Relaxed point defects in Ti4C3 (C2/m)

Each is one defect in a periodic cell, named by the atoms that it adds and removes. Nearby atoms may have rearranged, and its site needn't be the most stable one. Unless it was free, the lattice is the bulk crystal's, which may come from another functional.

He in place of one C atom (C26HeTi36), relaxed in r2SCAN:
63
Lattice="0 -9.2782 0 8.7688 0 4.6801 -8.0119 4.6391 4.6517" pbc="T T T"
C -0.001 -6.212 0.003
C 0.001 -3.063 0.016
C 2.149 -0.013 1.179
C 2.316 -6.196 1.256
C 2.315 -3.096 1.258
Ti 0.368 -6.206 2.131
Ti 0.368 -3.085 2.13
Ti 0.348 -0.014 2.232
Ti 2.823 -7.763 2.531
Ti -2.781 -6.182 2.525
Ti 2.815 -4.646 2.533
Ti -2.782 -3.106 2.527
Ti 2.823 -1.529 2.538
Ti -2.758 -0.007 2.5
C 0.873 -4.647 3.409
C -4.68 -3.086 3.425
C 0.879 -1.546 3.442
C -4.693 -0.005 3.417
C 0.883 1.53 3.439
C -4.687 3.073 3.425
Ti -0.927 -4.645 4.532
Ti -6.392 -3.012 4.531
Ti -6.497 -0.004 4.547
Ti 4.674 -0.009 4.548
Ti -6.415 3.008 4.54
Ti 4.652 -6.183 4.561
Ti 4.65 -3.109 4.562
Ti -0.907 -1.557 4.575
Ti -0.904 1.542 4.573
C 3.151 -4.648 4.693
C -2.409 -3.101 4.67
C 3.166 -1.557 4.679
C -2.385 -0.007 4.653
C 3.174 1.539 4.674
C -2.408 3.084 4.668
Ti 7.175 -7.672 4.813
Ti 1.669 -6.196 4.769
Ti -3.917 -4.647 4.795
Ti 7.262 -4.644 4.802
Ti 1.669 -3.099 4.775
Ti 7.174 -1.63 4.807
Ti -3.886 -1.541 4.784
Ti 1.691 -0.005 4.814
Ti -3.889 1.53 4.784
C 5.46 -4.645 5.929
C -0.119 -3.11 5.911
C 5.449 -1.564 5.918
C -0.112 -0.001 5.937
C 5.454 1.552 5.919
C -0.117 3.09 5.901
Ti 3.533 -4.645 6.841
Ti -2.066 -3.123 6.81
Ti 3.551 -1.54 6.82
Ti -2.054 -0.007 6.814
Ti 3.553 1.53 6.819
Ti -2.067 3.11 6.805
Ti 0.402 -4.662 7.112
Ti 0.39 -1.553 7.21
Ti 0.392 1.559 7.224
C -1.554 -1.56 8.088
C -1.555 1.545 8.088
C -1.408 4.626 8.16
He 0.825 -4.077 8.999
